Relaxed point defects in Ba2PI (R-3m)

Each is one defect in a periodic cell, named by the atoms that it adds and removes. Nearby atoms may have rearranged, and its site needn't be the most stable one. Unless it was free, the lattice is the bulk crystal's, which may come from another functional.

One I vacancy (Ba24I11P12, charge +1), relaxed in r2SCAN:
47
Lattice="9.5148 0 0 4.7574 8.24 0 0 0 24.9865" pbc="T T T"
I 4.76 -0.001 -0.002
I 2.38 4.121 -0.001
I 7.138 4.12 -0.001
Ba 9.523 5.497 2.506
Ba 2.464 1.417 2.582
Ba 7.089 1.402 2.583
Ba 4.763 5.44 2.581
P 9.521 2.735 4.141
P 7.134 6.87 4.146
P 4.776 2.758 4.241
P 11.899 6.864 4.155
Ba 7.166 4.128 5.906
Ba 11.859 4.122 5.899
Ba 4.752 8.233 5.855
Ba 9.508 8.202 5.895
I 2.375 1.369 8.329
I 7.143 1.371 8.324
I 4.76 5.496 8.322
I 9.518 5.491 8.349
Ba 9.528 2.75 10.839
Ba 4.77 2.755 10.836
Ba 7.146 6.876 10.839
Ba 11.911 6.876 10.838
P 2.381 4.119 12.494
P 7.141 4.119 12.493
P 4.761 8.238 12.494
P 9.518 8.237 12.494
Ba 2.368 1.362 14.147
Ba 7.132 1.363 14.146
Ba 4.751 5.485 14.145
Ba 9.507 5.482 14.155
I 4.765 2.744 16.644
I 9.517 2.741 16.669
I 7.135 6.867 16.667
I 11.911 6.869 16.663
Ba 0.017 0.008 19.132
Ba 4.777 0.035 19.094
Ba 2.424 4.11 19.093
Ba 7.121 4.106 19.09
P 9.511 5.478 20.746
P 2.385 1.367 20.833
P 7.15 1.363 20.845
P 4.761 5.503 20.847
Ba 9.522 2.797 22.402
Ba 7.198 6.831 22.405
Ba 11.819 6.817 22.411
Ba 4.759 2.74 22.477

One I vacancy (Ba24I11P12, charge -1), loosely relaxed in r2SCAN:
47
Lattice="9.5148 0 0 4.7574 8.24 0 0 0 24.9865" pbc="T T T"
I 4.758 0.001 0.005
I 2.382 4.119 -0.001
I 7.137 4.122 0
Ba 2.347 1.352 2.426
Ba 7.204 1.352 2.429
Ba 4.776 5.564 2.422
Ba 9.533 5.51 2.481
P 4.756 2.743 4.081
P 9.518 2.751 4.168
P 7.142 6.861 4.177
P 11.9 6.862 4.179
Ba 4.75 0.009 5.8
Ba 2.384 4.103 5.803
Ba 7.113 4.101 5.796
Ba 14.269 8.238 5.815
I 2.385 1.373 8.34
I 7.136 1.375 8.34
I 4.758 5.488 8.339
I 9.518 5.488 8.328
Ba 4.769 2.751 10.828
Ba 9.527 2.751 10.821
Ba 7.148 6.871 10.823
Ba 11.907 6.871 10.821
P 2.379 4.12 12.493
P 7.14 4.119 12.493
P 4.759 8.239 12.494
P 9.517 8.237 12.493
Ba 2.373 1.368 14.162
Ba 7.126 1.368 14.163
Ba 4.75 5.484 14.162
Ba 9.507 5.486 14.164
I 4.767 2.747 16.658
I 9.521 2.752 16.652
I 7.146 6.863 16.654
I 11.894 6.863 16.653
Ba 0.016 0 19.174
Ba 2.385 4.13 19.191
Ba 7.174 4.132 19.194
Ba 9.535 8.229 19.186
P 2.386 1.368 20.808
P 7.142 1.374 20.815
P 4.769 5.484 20.819
P 9.529 5.497 20.906
Ba 4.751 2.727 22.507
Ba 9.512 2.673 22.562
Ba 7.081 6.88 22.562
Ba 11.94 6.879 22.562

One P vacancy (Ba24I12P11, charge +3), relaxed in r2SCAN:
47
Lattice="9.5148 0 0 4.7574 8.24 0 0 0 24.9865" pbc="T T T"
I 7.136 4.122 0.001
I 11.893 4.121 0.001
I 4.757 8.237 0.001
I 9.514 8.238 0.002
Ba 2.389 1.374 2.439
Ba 7.15 1.372 2.436
Ba 4.769 5.515 2.436
Ba 9.529 5.514 2.455
P 4.758 2.748 4.155
P 9.513 2.747 4.167
P 7.135 6.863 4.168
P 11.894 6.863 4.168
Ba 2.38 4.103 5.771
Ba 7.112 4.106 5.776
Ba 9.502 8.239 5.764
Ba 14.258 8.222 5.782
I 9.509 5.489 8.319
I 2.315 1.336 8.415
I 7.193 1.342 8.406
I 4.755 5.552 8.417
Ba 4.76 2.751 10.722
Ba 9.518 2.896 10.713
Ba 7.272 6.792 10.71
Ba 11.756 6.792 10.686
P 7.139 4.113 12.48
P 11.89 4.121 12.48
P 9.508 8.235 12.484
Ba 4.75 5.331 14.248
Ba 9.504 5.481 14.244
Ba 2.508 1.448 14.277
Ba 6.994 1.441 14.253
I 4.759 2.748 16.648
I 9.512 2.68 16.556
I 7.075 6.898 16.556
I 11.953 6.899 16.554
Ba 0.013 0.007 19.182
Ba 7.159 4.143 19.194
Ba 11.893 4.143 19.2
Ba 9.526 8.23 19.199
P 2.381 1.373 20.807
P 7.134 1.375 20.805
P 4.757 5.493 20.805
P 9.513 5.493 20.82
Ba 4.744 2.74 22.53
Ba 9.503 2.736 22.545
Ba 7.118 6.852 22.546
Ba 11.884 6.852 22.546

One P vacancy (Ba24I12P11, charge +1), relaxed in r2SCAN:
47
Lattice="9.5148 0 0 4.7574 8.24 0 0 0 24.9865" pbc="T T T"
Ba 2.384 1.377 2.474
Ba 7.147 1.377 2.475
Ba 4.765 5.503 2.475
Ba 9.523 5.5 2.479
P 4.754 2.743 4.151
P 9.512 2.744 4.162
P 7.134 6.864 4.163
P 11.891 6.864 4.166
Ba 2.372 4.104 5.785
Ba 7.118 4.105 5.782
Ba 9.501 8.236 5.785
Ba 14.261 8.23 5.791
I 9.503 5.484 8.342
I 2.356 1.357 8.392
I 7.146 1.363 8.38
I 4.754 5.5 8.377
Ba 4.762 2.752 10.756
Ba 9.514 2.816 10.781
Ba 7.194 6.829 10.779
Ba 11.835 6.83 10.767
P 2.376 4.117 12.483
P 7.136 4.115 12.483
P 9.511 8.237 12.482
Ba 2.434 1.404 14.2
Ba 7.07 1.405 14.189
Ba 4.754 5.417 14.184
Ba 9.504 5.484 14.211
I 9.515 2.734 16.594
I 4.765 2.753 16.632
I 7.124 6.875 16.592
I 11.914 6.878 16.582
Ba 0.009 0.009 19.18
Ba 4.77 0.002 19.187
Ba 7.152 4.133 19.19
Ba 11.899 4.134 19.188
P 2.379 1.373 20.808
P 7.137 1.374 20.811
P 4.758 5.495 20.811
P 9.517 5.495 20.821
Ba 4.747 2.738 22.494
Ba 9.506 2.737 22.499
Ba 7.125 6.86 22.5
Ba 11.887 6.86 22.501
I 0 -0.001 24.982
I 4.757 0 24.982
I 2.379 4.12 24.983
I 7.135 4.119 24.983

One P vacancy (Ba24I12P11, charge -1, atomic moments summing to 0.5 μB), relaxed in r2SCAN:
47
Lattice="9.5148 0 0 4.7574 8.24 0 0 0 24.9865" pbc="T T T"
Ba 2.383 1.377 2.5
Ba 7.141 1.376 2.503
Ba 4.761 5.499 2.505
Ba 9.521 5.499 2.506
P 4.751 2.741 4.161
P 9.51 2.742 4.161
P 7.131 6.864 4.163
P 11.887 6.863 4.169
Ba 2.37 4.105 5.835
Ba 7.119 4.107 5.83
Ba 9.5 8.235 5.836
Ba 14.26 8.231 5.837
I 2.342 1.351 8.343
I 7.136 1.36 8.328
I 4.745 5.494 8.32
I 9.488 5.473 8.319
Ba 4.761 2.754 10.792
Ba 9.503 2.802 10.818
Ba 7.18 6.824 10.811
Ba 11.805 6.81 10.772
P 7.134 4.117 12.483
P 11.891 4.117 12.483
P 9.512 8.237 12.482
Ba 4.764 5.432 14.147
Ba 2.462 1.423 14.193
Ba 7.086 1.41 14.154
Ba 9.506 5.481 14.174
I 7.133 6.877 16.646
I 11.929 6.885 16.623
I 9.52 2.741 16.652
I 4.778 2.762 16.652
Ba 0.011 0.007 19.137
Ba 4.77 0.003 19.138
Ba 2.387 4.133 19.139
Ba 7.152 4.131 19.143
P 2.384 1.376 20.805
P 7.14 1.375 20.811
P 4.761 5.496 20.813
P 9.521 5.497 20.812
Ba 4.75 2.739 22.469
Ba 9.51 2.739 22.471
Ba 7.131 6.862 22.472
Ba 11.888 6.861 22.475
I 0 0 24.982
I 4.757 0 24.982
I 2.378 4.119 24.982
I 7.136 4.119 24.982

One P vacancy (Ba24I12P11, charge +2, atomic moments summing to 0.2 μB), relaxed in r2SCAN:
47
Lattice="9.5148 0 0 4.7574 8.24 0 0 0 24.9865" pbc="T T T"
I 2.378 4.119 -0.002
Ba 2.384 1.378 2.461
Ba 7.149 1.377 2.462
Ba 4.765 5.505 2.462
Ba 9.523 5.5 2.469
P 4.755 2.744 4.157
P 9.513 2.747 4.17
P 7.137 6.863 4.17
P 11.889 6.863 4.171
Ba 4.747 0.002 5.757
Ba 2.378 4.104 5.756
Ba 7.116 4.105 5.756
Ba 14.262 8.231 5.764
I 2.322 1.339 8.436
I 7.178 1.348 8.429
I 4.757 5.539 8.428
I 9.513 5.492 8.36
Ba 4.761 2.749 10.725
Ba 9.514 2.883 10.736
Ba 7.253 6.796 10.73
Ba 11.778 6.799 10.711
P 7.134 4.115 12.483
P 11.891 4.118 12.483
P 9.511 8.237 12.484
Ba 7.014 1.436 14.238
Ba 4.753 5.352 14.232
Ba 9.504 5.484 14.242
Ba 2.49 1.437 14.257
I 9.512 2.693 16.541
I 7.089 6.89 16.539
I 11.943 6.893 16.535
I 4.757 2.746 16.608
Ba 0.008 0.007 19.215
Ba 7.154 4.133 19.219
Ba 11.893 4.133 19.221
Ba 9.524 8.237 19.221
P 2.382 1.375 20.803
P 7.134 1.376 20.803
P 4.758 5.49 20.803
P 9.516 5.494 20.815
Ba 4.748 2.738 22.502
Ba 9.506 2.734 22.507
Ba 7.123 6.861 22.507
Ba 11.888 6.861 22.508
I 0 0.001 24.984
I 4.757 0 24.984
I 7.136 4.119 24.984

One Ba vacancy (Ba23I12P12, charge -2), loosely relaxed in r2SCAN:
47
Lattice="9.5148 0 0 4.7574 8.24 0 0 0 24.9865" pbc="T T T"
Ba 9.516 5.5 2.352
Ba 2.331 1.348 2.661
Ba 7.22 1.329 2.685
Ba 4.759 5.61 2.692
P 9.525 2.912 4.041
P 7.285 6.799 4.048
P 11.74 6.786 4.06
P 4.764 2.76 4.199
Ba 11.845 4.14 5.789
Ba 7.195 4.155 5.767
Ba 9.506 8.203 5.791
I 2.414 1.397 8.432
I 7.098 1.396 8.432
I 4.756 5.452 8.433
I 9.516 5.498 8.403
Ba 9.525 2.732 10.781
Ba 4.764 2.756 10.775
Ba 7.123 6.889 10.78
Ba 11.923 6.888 10.778
P 9.513 0 12.536
P 7.143 4.125 12.538
P 11.88 4.125 12.54
P 9.511 8.229 12.539
Ba 2.363 1.364 14.14
Ba 7.121 1.363 14.136
Ba 4.742 5.482 14.135
Ba 9.501 5.485 14.148
I 4.759 2.749 16.67
I 9.515 2.749 16.664
I 7.138 6.87 16.665
I 11.895 6.869 16.667
Ba 0.014 0.014 19.153
Ba 4.771 0.012 19.167
Ba 2.391 4.131 19.167
Ba 7.154 4.133 19.163
P 2.374 1.371 20.782
P 7.145 1.373 20.779
P 4.761 5.503 20.777
P 9.517 5.497 20.799
Ba 4.75 2.742 22.49
Ba 9.506 2.737 22.507
Ba 7.123 6.861 22.508
Ba 11.892 6.863 22.502
I 4.76 0.06 24.874
I 2.433 4.094 24.878
I 7.077 4.088 24.887
I 4.758 8.239 24.939

One Ba vacancy (Ba23I12P12, charge -1, atomic moments summing to 0.4 μB), loosely relaxed in r2SCAN:
47
Lattice="9.5148 0 0 4.7574 8.24 0 0 0 24.9865" pbc="T T T"
I 4.755 8.237 -0.001
Ba 9.531 5.518 2.357
Ba 2.322 1.355 2.61
Ba 7.199 1.416 2.591
Ba 4.812 5.524 2.58
P 9.524 2.942 4.022
P 7.286 6.794 4.037
P 11.8 6.815 4.111
P 4.757 2.751 4.196
Ba 7.176 4.136 5.829
Ba 4.691 0 5.877
Ba 11.848 4.062 5.875
I 2.404 1.389 8.383
I 7.094 1.392 8.377
I 4.752 5.449 8.381
I 9.514 5.496 8.353
Ba 9.518 2.734 10.799
Ba 4.761 2.753 10.79
Ba 7.123 6.882 10.798
Ba 11.917 6.884 10.795
P 7.141 4.124 12.516
P 11.875 4.126 12.516
P 9.51 8.223 12.516
P 14.267 8.239 12.518
Ba 2.367 1.365 14.131
Ba 7.115 1.366 14.132
Ba 4.741 5.475 14.131
Ba 9.496 5.481 14.15
I 4.757 2.749 16.669
I 9.513 2.747 16.668
I 7.136 6.866 16.67
I 11.894 6.868 16.673
Ba 0.014 0.014 19.135
Ba 4.771 0.011 19.152
Ba 2.39 4.133 19.154
Ba 7.153 4.134 19.152
P 2.373 1.372 20.804
P 7.149 1.372 20.802
P 4.762 5.509 20.801
P 9.517 5.497 20.822
Ba 4.752 2.745 22.465
Ba 9.508 2.739 22.504
Ba 7.127 6.864 22.506
Ba 11.888 6.862 22.503
I 4.768 0.071 24.934
I 2.444 4.098 24.932
I 7.102 4.103 24.949

One interstitial I atom (Ba24I13P12, charge +1), relaxed in r2SCAN:
49
Lattice="9.5148 0 0 4.7574 8.24 0 0 0 24.9865" pbc="T T T"
I 11.775 4.102 0.023
I 9.439 8.147 0.012
I 14.152 8.188 0.179
I 6.736 3.91 0.294
Ba 2.322 1.346 2.608
Ba 9.455 5.469 2.636
Ba 7.056 1.283 2.694
Ba 4.63 5.488 2.693
P 9.443 2.705 4.244
P 7.058 6.831 4.247
P 4.673 2.708 4.276
P 11.785 6.812 4.322
Ba 7.054 4.072 5.933
Ba 14.198 8.201 5.947
Ba 11.803 4.054 5.965
Ba 9.411 8.202 5.96
I 2.322 1.342 8.427
I 7.091 1.35 8.415
I 4.712 5.464 8.414
I 9.46 5.463 8.417
Ba 4.742 2.737 10.872
Ba 9.515 2.731 10.867
Ba 7.125 6.869 10.866
Ba 11.884 6.858 10.875
P 7.138 4.113 12.518
P 14.253 8.221 12.548
P 11.878 4.102 12.554
P 9.497 8.227 12.553
Ba 4.767 5.445 14.148
Ba 2.35 1.348 14.189
Ba 7.111 1.388 14.15
Ba 9.491 5.47 14.173
I 12.104 6.969 16.585
I 9.522 2.777 16.728
I 7.178 6.839 16.733
I 4.715 2.7 16.757
Ba 11.902 4.446 19.044
Ba 9.827 8.048 19.041
Ba 7.111 4.095 19.091
Ba 0.073 0.04 19.183
P 2.774 1.566 19.99
P 7.174 1.396 20.894
P 4.807 5.504 20.892
P 9.533 5.479 20.885
I 1.747 1.017 22.154
Ba 4.679 2.691 22.433
Ba 11.942 6.88 22.623
Ba 8.972 3.093 22.808
Ba 7.179 6.237 22.78

One interstitial I atom (Ba24I13P12, charge -1), loosely relaxed in r2SCAN:
49
Lattice="9.5148 0 0 4.7574 8.24 0 0 0 24.9865" pbc="T T T"
I 4.76 0.004 0.12
I 2.389 4.115 0.123
I 7.11 4.105 0.117
I 4.759 8.238 0.139
Ba 2.393 1.38 2.538
Ba 7.144 1.378 2.536
Ba 4.768 5.501 2.534
Ba 9.523 5.501 2.514
P 4.759 2.747 4.185
P 9.515 2.749 4.179
P 7.139 6.862 4.181
P 11.89 6.861 4.179
Ba 7.126 4.108 5.835
Ba 11.885 4.108 5.835
Ba 9.505 8.232 5.831
Ba 14.261 8.231 5.833
I 2.376 1.374 8.26
I 7.137 1.374 8.262
I 4.757 5.492 8.263
I 9.514 5.493 8.265
Ba 9.529 2.767 10.73
Ba 7.161 6.87 10.732
Ba 11.891 6.866 10.736
Ba 4.768 2.756 10.759
P 0.003 0 12.275
P 7.152 4.127 12.349
P 11.88 4.125 12.354
P 9.515 8.225 12.354
Ba 2.366 1.363 14.026
Ba 7.127 1.371 14.02
Ba 4.754 5.478 14.018
Ba 9.508 5.485 14.13
I 9.502 2.252 16.391
I 6.704 7.098 16.389
I 12.323 7.109 16.368
I 4.759 2.744 16.691
I 9.536 5.507 17.579
Ba 4.758 8.237 19.232
Ba 4.761 0.062 19.326
Ba 2.433 4.088 19.322
Ba 7.097 4.092 19.304
P 2.354 1.355 20.969
P 7.14 1.369 20.967
P 4.759 5.484 20.963
P 9.521 5.497 21.237
Ba 4.735 2.724 22.585
Ba 9.495 2.723 22.623
Ba 7.106 6.85 22.624
Ba 11.908 6.864 22.622

One interstitial P atom (Ba24I12P13, charge +1), relaxed in r2SCAN:
49
Lattice="9.5148 0 0 4.7574 8.24 0 0 0 24.9865" pbc="T T T"
I 0.156 0.025 0.04
I 4.533 0.074 0.025
I 11.888 4.221 0.032
Ba 7.141 1.414 2.534
Ba 4.788 5.523 2.542
Ba 9.495 5.535 2.543
Ba 2.38 1.441 2.594
P 11.894 6.889 4.138
P 4.777 2.778 4.175
P 9.488 2.785 4.173
P 7.129 6.906 4.187
Ba 4.756 0.018 5.844
Ba 9.491 0.022 5.846
Ba 11.881 4.139 5.839
Ba 7.125 4.145 5.868
I 2.379 1.39 8.288
I 7.137 1.391 8.316
I 4.741 5.505 8.297
I 9.534 5.505 8.294
Ba 7.152 6.868 10.746
Ba 4.763 2.761 10.774
Ba 9.545 2.759 10.769
Ba 11.913 6.869 10.773
P 7.149 4.122 12.422
P 4.791 8.234 12.424
P 9.501 8.235 12.425
P 2.384 4.122 12.479
Ba 7.14 1.342 14.006
Ba 2.379 1.348 14.072
Ba 4.78 5.491 14.076
Ba 9.496 5.501 14.082
I 11.907 6.872 16.438
I 5.003 2.707 16.623
I 9.367 2.718 16.631
I 7.127 6.981 16.778
Ba 2.442 3.588 18.788
Ba 4.978 0.018 19.136
Ba 7.213 4.227 19.117
Ba 9.29 0.046 19.153
P 11.867 6.203 20.1
P 2.413 1.13 20.803
P 9.914 5.416 20.848
P 4.318 5.517 20.905
P 7.146 1.755 20.974
Ba 4.605 2.75 22.548
Ba 7.087 6.768 22.465
Ba 9.672 2.707 22.571
Ba 11.844 7.205 22.909
I 7.14 4.094 24.927

One interstitial P atom (Ba24I12P13, charge +3), loosely relaxed in r2SCAN:
49
Lattice="9.5148 0 0 4.7574 8.24 0 0 0 24.9865" pbc="T T T"
I 4.759 0.002 0.013
I 7.13 4.127 0.022
I 11.888 4.115 0.028
I 4.755 8.233 0.024
Ba 7.157 1.407 2.428
Ba 4.781 5.525 2.448
Ba 9.521 5.526 2.449
Ba 2.391 1.39 2.452
P 4.768 2.749 4.134
P 9.51 2.767 4.143
P 11.888 6.909 4.132
P 7.134 6.881 4.195
Ba 11.893 4.144 5.715
Ba 4.756 0.016 5.798
Ba 9.475 0.024 5.8
Ba 7.115 4.097 5.803
I 2.295 1.62 8.29
I 9.634 5.378 8.277
I 4.784 5.547 8.293
I 7.089 1.374 8.418
Ba 7.384 7.066 10.276
Ba 11.904 6.757 10.743
Ba 9.453 2.765 10.806
Ba 4.65 2.875 10.765
P 4.963 0.155 12.423
P 6.842 4.582 12.435
P 11.688 4.038 12.509
P 4.896 7.873 12.466
P 6.584 6.636 13.139
Ba 2.442 1.255 14.24
Ba 9.399 5.664 14.229
Ba 7.136 1.357 14.309
Ba 4.3 5.223 14.552
I 9.547 2.793 16.591
I 4.777 2.556 16.734
I 11.736 6.968 16.73
I 7.097 6.839 16.864
Ba 0.013 0.009 19.239
Ba 7.162 4.117 19.247
Ba 2.376 4.115 19.257
Ba 9.483 8.203 19.314
P 4.751 5.483 20.848
P 7.123 1.348 20.884
P 2.355 1.375 20.903
P 9.515 5.451 20.906
Ba 4.732 2.744 22.565
Ba 9.488 2.724 22.588
Ba 7.107 6.825 22.569
Ba 11.878 6.816 22.569

One interstitial P atom (Ba24I12P13, charge -1), loosely relaxed in r2SCAN:
49
Lattice="9.5148 0 0 4.7574 8.24 0 0 0 24.9865" pbc="T T T"
I 2.402 4.094 0.03
I 7.159 4.095 0.029
I 4.779 8.213 0.03
I 9.538 8.214 0.031
Ba 2.323 1.311 2.505
Ba 7.096 1.315 2.517
Ba 4.711 5.446 2.511
Ba 9.478 5.446 2.525
P 4.668 2.667 4.121
P 9.453 2.68 4.148
P 7.069 6.799 4.148
P 11.841 6.805 4.171
Ba 7.011 4.011 5.805
Ba 11.806 4.037 5.845
Ba 9.426 8.159 5.839
Ba 14.201 8.171 5.871
I 9.21 5.297 8.232
I 2.328 1.323 8.324
I 7.011 1.294 8.258
I 4.658 5.382 8.266
Ba 11.422 6.552 10.577
Ba 4.784 2.731 10.88
Ba 9.547 2.574 10.975
Ba 7.029 6.939 10.968
P 13.608 7.834 11.822
P 2.39 4.091 12.522
P 7.152 4.097 12.525
P 9.526 8.215 12.526
P 0.682 0.355 13.238
Ba 7.266 1.256 14.082
Ba 4.754 5.614 14.074
Ba 9.521 5.46 14.168
Ba 2.877 1.637 14.472
I 11.98 6.87 16.72
I 9.646 2.803 16.784
I 5.098 2.89 16.814
I 7.295 6.888 16.786
Ba 0.12 0.018 19.161
Ba 4.892 0.023 19.193
Ba 2.51 4.145 19.196
Ba 7.309 4.17 19.236
P 2.481 1.376 20.865
P 7.25 1.381 20.887
P 4.866 5.507 20.884
P 9.652 5.519 20.915
Ba 4.842 2.742 22.509
Ba 9.611 2.738 22.522
Ba 7.223 6.866 22.52
Ba 12 6.87 22.533

One interstitial P atom (Ba24I12P13, charge +2, atomic moments summing to 0.4 μB), relaxed in r2SCAN:
49
Lattice="9.5148 0 0 4.7574 8.24 0 0 0 24.9865" pbc="T T T"
I 4.757 0.001 0.018
I 7.128 4.127 0.022
I 11.885 4.122 0.025
I 4.754 8.234 0.023
Ba 2.392 1.385 2.469
Ba 7.151 1.402 2.455
Ba 4.781 5.528 2.47
Ba 9.515 5.531 2.471
P 4.766 2.753 4.14
P 9.516 2.767 4.143
P 11.889 6.903 4.139
P 7.135 6.885 4.192
Ba 11.9 4.148 5.713
Ba 4.759 0.016 5.776
Ba 9.483 0.023 5.778
Ba 7.123 4.108 5.777
I 2.306 1.604 8.295
I 9.627 5.385 8.287
I 4.793 5.548 8.305
I 7.096 1.373 8.41
Ba 7.389 7.064 10.329
Ba 9.443 2.758 10.829
Ba 4.66 2.875 10.775
Ba 11.914 6.761 10.753
P 5.006 0.171 12.42
P 6.847 4.535 12.441
P 11.686 4.031 12.506
P 4.885 7.865 12.467
P 6.574 6.607 13.141
Ba 2.448 1.233 14.204
Ba 9.396 5.673 14.2
Ba 7.144 1.375 14.302
Ba 4.305 5.234 14.533
I 9.555 2.791 16.574
I 4.766 2.56 16.718
I 11.732 6.969 16.713
I 7.095 6.844 16.871
Ba 9.519 0.016 19.249
Ba 7.152 4.113 19.249
Ba 11.879 4.109 19.262
Ba 9.477 8.218 19.321
P 4.744 5.483 20.846
P 2.35 1.373 20.902
P 7.117 1.357 20.885
P 9.505 5.46 20.902
Ba 4.725 2.743 22.56
Ba 9.485 2.721 22.572
Ba 7.096 6.834 22.569
Ba 11.879 6.828 22.562

One interstitial Ba atom (Ba25I12P12, charge +2), relaxed in r2SCAN:
49
Lattice="9.5148 0 0 4.7574 8.24 0 0 0 24.9865" pbc="T T T"
I 7.215 4.162 0.062
I 11.829 4.156 0.067
I 9.515 8.165 0.07
Ba 4.767 5.511 2.549
Ba 2.374 1.369 2.555
Ba 7.155 1.372 2.555
Ba 9.523 5.501 2.598
P 4.755 2.747 4.136
P 9.514 2.738 4.172
P 7.126 6.867 4.173
P 11.904 6.868 4.17
Ba 7.122 4.107 5.815
Ba 11.885 4.108 5.816
Ba 9.506 8.234 5.809
Ba 14.261 8.232 5.825
I 2.376 1.372 8.262
I 7.137 1.37 8.264
I 4.755 5.493 8.266
I 9.513 5.49 8.264
Ba 9.514 2.714 10.641
Ba 7.105 6.882 10.642
Ba 11.925 6.884 10.645
Ba 4.75 2.742 10.651
P 7.116 4.104 12.34
P 11.879 4.114 12.352
P 9.504 8.223 12.353
P 14.268 8.237 12.395
Ba 9.481 5.466 13.781
Ba 2.38 1.37 13.964
Ba 7.103 1.364 13.961
Ba 4.739 5.463 13.959
I 9.483 2.364 16.656
I 4.755 2.743 16.681
I 6.795 7.021 16.663
I 12.232 7.05 16.681
Ba 9.527 5.496 17.517
Ba 0.029 0.021 19.447
Ba 4.782 0.299 19.419
Ba 2.654 3.99 19.424
Ba 6.89 3.978 19.42
P 9.518 5.49 20.524
P 2.428 1.396 21.074
P 7.118 1.388 21.098
P 4.766 5.472 21.104
Ba 9.522 2.765 22.67
Ba 11.857 6.843 22.673
Ba 7.166 6.854 22.671
Ba 4.765 2.749 22.909
I 4.753 8.229 24.953

One interstitial Ba atom (Ba25I12P12, charge +1, atomic moments summing to 0.3 μB), relaxed in r2SCAN:
49
Lattice="9.5148 0 0 4.7574 8.24 0 0 0 24.9865" pbc="T T T"
I 0.001 0.002 0.008
I 11.849 4.14 0.079
I 7.195 4.154 0.074
I 9.514 8.182 0.08
Ba 2.374 1.368 2.526
Ba 7.156 1.372 2.521
Ba 4.768 5.514 2.516
Ba 9.521 5.499 2.565
P 4.756 2.748 4.138
P 9.512 2.739 4.174
P 7.127 6.864 4.175
P 11.902 6.867 4.168
Ba 2.371 4.106 5.818
Ba 7.12 4.104 5.821
Ba 9.505 8.234 5.813
Ba 14.26 8.231 5.828
I 2.38 1.375 8.271
I 7.133 1.375 8.264
I 4.758 5.487 8.269
I 9.513 5.492 8.27
Ba 4.753 2.745 10.681
Ba 9.516 2.727 10.681
Ba 7.115 6.877 10.677
Ba 11.916 6.879 10.681
P 7.123 4.109 12.369
P 11.879 4.115 12.372
P 9.503 8.225 12.364
P 14.269 8.238 12.396
Ba 9.489 5.477 13.883
Ba 2.38 1.367 14.021
Ba 7.101 1.357 14.014
Ba 4.734 5.467 14.013
I 9.476 2.389 16.595
I 6.805 7.003 16.613
I 4.773 2.758 16.665
I 12.222 7.044 16.653
Ba 9.529 5.499 17.628
Ba 0.019 0.007 19.4
Ba 4.76 0.267 19.386
Ba 2.606 3.978 19.382
Ba 6.919 3.975 19.374
P 9.563 5.54 20.655
P 2.41 1.39 21.031
P 7.121 1.396 21.064
P 4.773 5.454 21.067
Ba 9.517 2.776 22.607
Ba 7.168 6.846 22.609
Ba 11.857 6.837 22.622
Ba 4.755 2.739 22.83

I in place of one P atom (Ba24I13P11, charge +2), relaxed in r2SCAN:
48
Lattice="9.5148 0 0 4.7574 8.24 0 0 0 24.9865" pbc="T T T"
I 4.757 8.239 -0.002
I 9.514 8.239 -0.002
Ba 2.379 1.375 2.457
Ba 7.153 1.376 2.459
Ba 4.767 5.513 2.455
Ba 9.523 5.504 2.462
P 4.756 2.749 4.139
P 9.513 2.753 4.172
P 7.138 6.864 4.173
P 11.89 6.864 4.171
Ba 4.748 0.02 5.747
Ba 2.391 4.1 5.753
Ba 7.106 4.101 5.754
Ba 14.263 8.236 5.77
I 9.517 5.498 8.25
I 7.188 1.346 8.432
I 2.339 1.354 8.422
I 4.758 5.557 8.434
Ba 4.765 2.761 10.739
Ba 9.528 2.975 10.673
Ba 7.337 6.77 10.67
Ba 11.707 6.765 10.661
P 4.755 0 12.484
I 9.513 0 12.49
P 7.136 4.12 12.484
P 11.89 4.119 12.487
Ba 9.498 5.477 14.236
Ba 2.561 1.477 14.313
Ba 6.926 1.471 14.302
Ba 4.739 5.261 14.299
I 9.513 2.687 16.545
I 7.083 6.896 16.548
I 11.94 6.893 16.554
I 4.747 2.741 16.726
Ba 0.007 0.006 19.208
Ba 7.164 4.137 19.228
Ba 11.88 4.138 19.233
Ba 9.524 8.222 19.231
P 2.38 1.372 20.809
P 7.134 1.375 20.808
P 4.759 5.489 20.806
P 9.513 5.494 20.839
Ba 4.746 2.737 22.514
Ba 9.505 2.729 22.521
Ba 7.117 6.862 22.524
Ba 11.892 6.861 22.522
I 2.378 4.121 24.984
I 7.135 4.121 24.984

I in place of one Ba atom (Ba23I13P12, charge +1), loosely relaxed in r2SCAN:
48
Lattice="9.5148 0 0 4.7574 8.24 0 0 0 24.9865" pbc="T T T"
I 4.744 0.007 0.025
I 2.401 4.119 0.049
I 7.115 4.152 0.023
I 9.495 0.019 0.059
Ba 9.527 5.506 2.347
Ba 7.033 1.446 2.41
Ba 2.432 1.375 2.482
Ba 4.782 5.512 2.503
P 7.29 6.818 4.13
P 4.748 2.778 4.178
P 9.534 2.795 4.192
P 11.78 6.839 4.202
I 9.265 0.112 4.685
Ba 4.716 0.075 5.997
Ba 2.438 4.088 6.031
Ba 7.065 4.115 6.009
I 9.511 5.502 8.343
I 2.372 1.385 8.362
I 7.107 1.394 8.353
I 4.752 5.494 8.366
Ba 9.52 2.741 10.844
Ba 7.131 6.889 10.847
Ba 11.915 6.891 10.847
Ba 4.758 2.754 10.87
P 9.51 0.001 12.516
P 7.139 4.125 12.513
P 11.872 4.128 12.507
P 9.508 8.226 12.514
Ba 2.362 1.366 14.162
Ba 7.113 1.361 14.167
Ba 4.733 5.477 14.16
Ba 9.498 5.482 14.166
I 4.748 2.749 16.666
I 9.507 2.746 16.665
I 7.126 6.871 16.664
I 11.884 6.869 16.667
Ba 9.514 0.014 19.143
Ba 7.141 4.132 19.15
Ba 11.889 4.134 19.149
Ba 4.759 0.012 19.15
P 2.367 1.378 20.835
P 7.129 1.376 20.841
P 4.747 5.498 20.831
P 9.503 5.5 20.85
Ba 4.734 2.746 22.448
Ba 9.499 2.739 22.468
Ba 7.103 6.87 22.461
Ba 11.883 6.86 22.466
